Relaxed structures: I-4 BPO4(100) on F-43m SiGe(110)

3 cells of BPO4(100) on 4 of SiGe(110), with [011] along [1-10]; the film is strained by +4.8% and −4.0% in the plane and +0.7% along its normal. The learned potential PET-MAD placed the film on the substrate, for up to three pairs of terminations. DFT then relaxed up to 6 Å on each side of the interface, with the rest of the substrate held and the rest of the film rigid, and the same atoms of each slab alone.

The interface (27 B, 48 Ge, 8 H, 108 O, 27 P and 48 Si atoms), relaxed in r2SCAN+rVV10:
266
Lattice="7.8213 0 0 0 11.061 0 0 0 57.6" pbc="T T F"
H 0.014 0.519 6.832
H 3.924 0.519 6.832
H 1.962 3.64 6.803
H 5.872 3.64 6.803
H 0.014 6.05 6.832
H 3.924 6.05 6.832
H 1.962 9.171 6.803
H 5.872 9.171 6.803
Si 0.007 1.399 8.04
Si 3.918 1.399 8.04
Si 0.007 6.929 8.04
Si 3.918 6.929 8.04
Ge 1.963 2.748 8.055
Ge 5.874 2.748 8.055
Ge 1.963 8.278 8.055
Ge 5.874 8.278 8.055
Ge 0.007 0.002 9.975
Ge 3.918 0.002 9.975
Si 1.961 4.153 9.974
Si 5.872 4.153 9.974
Ge 0.007 5.533 9.975
Ge 3.918 5.533 9.975
Si 1.961 9.684 9.974
Si 5.872 9.684 9.974
Si 0.003 1.384 11.928
Si 3.913 1.384 11.928
Ge 1.959 2.766 11.929
Ge 5.87 2.766 11.929
Si 0.003 6.914 11.928
Si 3.913 6.914 11.928
Ge 1.959 8.297 11.929
Ge 5.87 8.297 11.929
Ge 0 0 13.883
Ge 3.911 0 13.883
Si 1.955 4.148 13.883
Si 5.866 4.148 13.883
Ge 0 5.53 13.883
Ge 3.911 5.53 13.883
Si 1.955 9.678 13.883
Si 5.866 9.678 13.883
Si 0 1.383 15.839
Si 3.911 1.383 15.839
Ge 1.955 2.765 15.839
Ge 5.866 2.765 15.839
Si 0 6.913 15.839
Si 3.911 6.913 15.839
Ge 1.955 8.296 15.839
Ge 5.866 8.296 15.839
Ge 0 0 17.794
Ge 3.911 0 17.794
Si 1.955 4.148 17.794
Si 5.866 4.148 17.794
Ge 0 5.53 17.794
Ge 3.911 5.53 17.794
Si 1.955 9.678 17.794
Si 5.866 9.678 17.794
Si 0 1.383 19.749
Si 3.911 1.383 19.749
Ge 1.955 2.765 19.749
Ge 5.866 2.765 19.749
Si 0 6.913 19.749
Si 3.911 6.913 19.749
Ge 1.955 8.296 19.749
Ge 5.866 8.296 19.749
Ge 0 0 21.705
Ge 3.911 0 21.705
Si 1.955 4.148 21.705
Si 5.866 4.148 21.705
Ge 0 5.53 21.705
Ge 3.911 5.53 21.705
Si 1.955 9.678 21.705
Si 5.866 9.678 21.705
Si 0 1.383 23.66
Si 3.911 1.383 23.66
Ge 1.955 2.765 23.66
Ge 5.866 2.765 23.66
Si 0 6.913 23.66
Si 3.911 6.913 23.66
Ge 1.955 8.296 23.66
Ge 5.866 8.296 23.66
Ge 3.891 5.413 25.524
Ge 7.811 0.036 25.608
Ge 0.016 5.478 25.589
Si 5.846 9.738 25.559
Si 1.967 9.758 25.594
Ge 3.916 0.087 25.709
Si 1.936 4.05 25.691
Si 5.878 4.08 25.68
Si 3.883 7.009 27.29
Ge 5.878 8.289 27.399
Si 7.815 6.904 27.464
Ge 1.929 8.32 27.484
Si 0.006 1.337 27.63
Ge 1.961 2.734 27.783
Ge 5.858 2.759 27.758
Si 3.916 1.309 27.861
Ge 3.704 5.401 28.926
Ge 7.756 10.614 29.252
Si 5.881 4.616 29.377
Ge 7.765 6.014 29.643
Si 5.797 9.153 29.597
Si 2.123 9.535 29.565
Si 1.696 4.306 29.668
Ge 4.106 10.873 29.846
O 7.756 0.703 30.92
O 2.297 8.394 30.937
O 5.652 4.344 31.07
O 5.035 2.057 31.434
O 2.524 5.969 31.491
B 2.239 4.515 31.749
B 4.645 0.718 31.82
O 7.767 9.461 31.778
P 4.893 3.454 32.031
P 2.157 7.338 32.01
P 7.325 10.947 32.101
O 3.444 3.87 32.285
O 5.832 11.058 32.422
B 7.543 8.329 32.475
O 0.702 7.383 32.633
O 1.26 4.545 32.889
O 3.7 0.895 32.961
O 3.103 7.459 33.203
O 6.37 8.263 33.178
O 0.355 0.027 33.358
O 5.634 3.521 33.375
O 0.746 2.301 33.657
O 5.879 5.939 33.661
O 3.341 9.683 33.697
P 0.849 3.754 34.13
P 3.38 0.067 34.207
B 0.762 1.013 34.31
B 6.004 4.594 34.267
P 5.935 7.312 34.325
B 3.368 8.366 34.283
O 7.378 4.351 34.716
O 2.089 0.621 34.825
O 4.653 7.916 34.883
O 1.829 3.725 35.326
O 2.369 8.361 35.345
O 4.409 0.031 35.353
O 7.636 1.042 35.419
O 5.071 4.67 35.39
O 6.976 7.312 35.444
O 4.701 2.277 35.877
O 2.104 5.969 35.871
O 7.311 9.645 35.863
P 7.287 0 36.479
B 4.695 0.936 36.464
P 4.682 3.68 36.483
B 2.09 4.622 36.455
P 2.072 7.375 36.475
B 7.301 8.304 36.487
O 5.962 0.473 37.085
O 3.355 4.16 37.085
O 0.748 7.847 37.085
O 3.702 0.982 37.542
O 1.095 4.669 37.542
O 6.309 8.356 37.542
O 5.708 3.653 37.603
O 3.1 7.34 37.603
O 0.493 11.027 37.603
O 0.776 2.261 38.046
O 5.99 5.948 38.046
O 3.383 9.636 38.046
P 0.763 3.671 38.65
P 5.977 7.359 38.65
P 3.37 11.046 38.65
B 0.787 0.925 38.653
B 6.001 4.612 38.653
B 3.394 8.299 38.653
O 2.051 0.473 39.254
O 7.266 4.16 39.254
O 4.658 7.847 39.254
O 7.613 0.982 39.711
O 5.006 4.669 39.711
O 2.399 8.356 39.711
O 1.797 3.653 39.771
O 7.011 7.34 39.771
O 4.404 11.027 39.771
O 4.687 2.261 40.215
O 2.079 5.948 40.215
O 7.294 9.636 40.215
B 4.698 0.925 40.822
P 4.673 3.671 40.819
B 2.091 4.612 40.822
P 2.066 7.359 40.819
B 7.305 8.299 40.822
P 7.28 11.046 40.819
O 5.962 0.473 41.423
O 3.355 4.16 41.423
O 0.748 7.847 41.423
O 3.702 0.982 41.879
O 5.708 3.653 41.94
O 1.095 4.669 41.879
O 3.1 7.34 41.94
O 6.309 8.356 41.879
O 0.493 11.027 41.94
O 0.776 2.261 42.384
O 5.99 5.948 42.384
O 3.383 9.636 42.384
B 0.787 0.925 42.991
P 0.763 3.671 42.987
B 6.001 4.612 42.991
P 5.977 7.359 42.987
B 3.394 8.299 42.991
P 3.37 11.046 42.987
O 2.051 0.473 43.591
O 7.266 4.16 43.591
O 4.658 7.847 43.591
O 7.613 0.982 44.048
O 5.006 4.669 44.048
O 2.399 8.356 44.048
O 1.797 3.653 44.109
O 7.011 7.34 44.109
O 4.404 11.027 44.109
O 4.687 2.261 44.553
O 2.079 5.948 44.553
O 7.294 9.636 44.553
B 4.697 0.919 45.165
P 4.681 3.674 45.169
B 2.09 4.606 45.165
P 2.074 7.361 45.169
B 7.304 8.293 45.165
P 7.288 11.048 45.169
O 5.963 0.485 45.767
O 3.356 4.173 45.767
O 0.749 7.86 45.767
O 3.698 0.945 46.235
O 1.091 4.632 46.235
O 6.305 8.319 46.235
O 5.713 3.652 46.298
O 3.106 7.339 46.298
O 0.499 11.026 46.298
O 0.815 2.252 46.861
O 6.029 5.939 46.861
O 3.422 9.626 46.861
B 0.763 0.879 47.419
P 0.764 3.682 47.388
B 5.977 4.566 47.419
P 5.978 7.369 47.388
B 3.37 8.253 47.419
P 3.371 11.056 47.388
O 2.049 0.453 47.993
O 7.263 4.14 47.993
O 4.656 7.827 47.993
O 7.556 0.833 48.411
O 4.949 4.52 48.411
O 2.342 8.207 48.411
O 4.431 0.059 48.523
O 1.824 3.746 48.523
O 7.039 7.433 48.523
O 4.363 2.28 49.307
O 1.756 5.967 49.307
O 6.97 9.654 49.307
B 4.923 1.047 49.367
B 2.316 4.734 49.367
B 7.53 8.421 49.367
P 7.364 0.088 49.773
P 4.756 3.776 49.773
P 2.149 7.463 49.773
O 5.956 0.695 50.191
O 3.349 4.382 50.191
O 0.742 8.069 50.191
O 0.594 0.158 50.765
O 5.808 3.845 50.765
O 3.201 7.532 50.765

The strained slab of I-4 BPO4(100) alone (27 B, 108 O and 27 P atoms), relaxed in r2SCAN+rVV10:
162
Lattice="7.8213 0 0 0 11.061 0 0 0 33.6" pbc="T T F"
O 7.795 0.981 6.866
O 5.188 4.668 6.865
O 2.581 8.354 6.865
O 4.914 2.177 7.446
O 2.307 5.864 7.445
O 7.521 9.551 7.446
P 7.393 0.015 7.861
P 4.786 3.701 7.861
P 2.179 7.388 7.861
O 5.856 0.134 8.344
B 4.896 1.089 8.269
O 3.249 3.821 8.344
B 2.289 4.776 8.268
O 0.642 7.508 8.344
B 7.503 8.463 8.269
O 3.791 0.963 9.107
O 1.184 4.649 9.106
O 6.398 8.337 9.106
O 5.563 3.643 9.22
O 2.955 7.33 9.22
O 0.348 11.018 9.22
O 0.754 2.273 9.628
O 5.968 5.96 9.628
O 3.362 9.647 9.629
B 0.73 0.918 10.202
P 0.765 3.67 10.237
B 5.944 4.604 10.202
P 5.979 7.357 10.237
B 3.337 8.291 10.202
P 3.372 11.044 10.237
O 2.042 0.509 10.768
O 7.256 4.196 10.767
O 4.649 7.883 10.767
O 7.601 0.976 11.327
O 4.994 4.662 11.326
O 2.387 8.349 11.326
O 1.765 3.656 11.396
O 6.979 7.343 11.395
O 4.372 11.03 11.396
O 4.697 2.264 11.85
O 2.09 5.95 11.85
O 7.304 9.637 11.851
P 4.668 3.678 12.449
P 2.061 7.365 12.448
P 7.275 11.052 12.449
B 4.684 0.927 12.46
B 2.077 4.614 12.46
B 7.291 8.301 12.46
O 5.949 0.469 13.065
O 3.342 4.155 13.065
O 0.735 7.843 13.065
O 3.69 0.977 13.522
O 1.083 4.664 13.522
O 6.297 8.351 13.522
O 5.695 3.648 13.583
O 3.088 7.335 13.583
O 0.481 11.022 13.583
O 0.763 2.257 14.027
O 5.978 5.944 14.027
O 3.37 9.631 14.027
B 0.774 0.92 14.633
P 0.75 3.667 14.63
B 5.989 4.607 14.633
P 5.964 7.354 14.63
B 3.382 8.294 14.633
P 3.357 11.041 14.63
O 2.039 0.469 15.234
O 7.253 4.155 15.234
O 4.646 7.843 15.234
O 7.6 0.977 15.691
O 4.993 4.664 15.691
O 2.386 8.351 15.691
O 1.784 3.648 15.752
O 6.999 7.335 15.752
O 4.391 11.022 15.752
O 4.674 2.257 16.195
O 2.067 5.944 16.195
O 7.281 9.631 16.195
B 4.685 0.92 16.802
P 4.661 3.667 16.799
B 2.078 4.607 16.802
P 2.054 7.354 16.799
B 7.292 8.294 16.802
P 7.268 11.041 16.799
O 5.949 0.469 17.403
O 3.342 4.155 17.403
O 0.735 7.843 17.403
O 3.69 0.977 17.86
O 5.695 3.648 17.92
O 1.083 4.664 17.86
O 3.088 7.335 17.92
O 6.297 8.351 17.86
O 0.481 11.022 17.92
O 0.763 2.257 18.364
O 5.978 5.944 18.364
O 3.37 9.631 18.364
B 0.774 0.92 18.971
P 0.75 3.667 18.968
B 5.989 4.607 18.971
P 5.964 7.354 18.968
B 3.382 8.294 18.971
P 3.357 11.041 18.968
O 2.039 0.469 19.572
O 7.253 4.155 19.572
O 4.646 7.843 19.572
O 7.6 0.977 20.028
O 4.993 4.664 20.028
O 2.386 8.351 20.028
O 1.784 3.648 20.089
O 6.999 7.335 20.089
O 4.391 11.022 20.089
O 4.674 2.257 20.533
O 2.067 5.944 20.533
O 7.281 9.631 20.533
B 4.685 0.914 21.145
P 4.668 3.67 21.149
B 2.078 4.601 21.145
P 2.061 7.356 21.149
B 7.292 8.288 21.145
P 7.276 11.043 21.149
O 5.951 0.481 21.747
O 3.344 4.168 21.747
O 0.737 7.855 21.747
O 3.685 0.94 22.215
O 1.078 4.627 22.215
O 6.292 8.314 22.215
O 5.7 3.647 22.278
O 3.093 7.334 22.278
O 0.486 11.021 22.278
O 0.802 2.247 22.841
O 6.016 5.934 22.841
O 3.409 9.621 22.841
B 0.75 0.874 23.4
P 0.751 3.677 23.368
B 5.964 4.561 23.4
P 5.965 7.364 23.368
B 3.357 8.248 23.4
P 3.358 11.051 23.368
O 2.037 0.448 23.973
O 7.251 4.135 23.973
O 4.644 7.822 23.973
O 7.544 0.828 24.391
O 4.936 4.515 24.391
O 2.329 8.202 24.391
O 4.419 0.054 24.504
O 1.812 3.741 24.504
O 7.026 7.428 24.504
B 4.911 1.042 25.347
O 4.35 2.275 25.288
B 2.304 4.729 25.347
O 1.743 5.962 25.288
B 7.518 8.416 25.347
O 6.957 9.649 25.288
P 7.351 0.084 25.753
P 4.744 3.771 25.753
P 2.137 7.458 25.753
O 5.944 0.69 26.171
O 3.337 4.377 26.171
O 0.73 8.064 26.171
O 0.582 0.153 26.745
O 5.796 3.84 26.745
O 3.189 7.527 26.745
